Relaxed surfaces of ScZr2Nb12 (I4/mmm)

Miller indices refer to the conventional cell with roughly a = 3.3 Å, c = 52.4 Å. A slab's termination, or an adsorbate's site, needn't be the most stable one. Unless it was free, the lattice is the bulk crystal's, which may come from another functional.

A (001) slab (12 Nb, 1 Sc and 2 Zr atoms), relaxed in r2SCAN with the first 9 atoms held:
15
Lattice="3.3148 0 0 0 3.3148 0 0 0 38.9502" pbc="T T F"
Nb 1.657 1.657 12.578
Nb 0 0 14.234
Nb 1.657 1.657 15.871
Nb 0 0 17.522
Nb 1.657 1.657 19.167
Nb 0 0 20.818
Nb 1.657 1.657 22.454
Nb 0 0 24.11
Nb 1.657 1.657 25.781
Zr 0 0 7.596
Nb 1.657 1.657 9.305
Nb 0 0 10.903
Nb 0 0 27.319
Zr 1.657 1.657 29.226
Sc 0 0 31.258
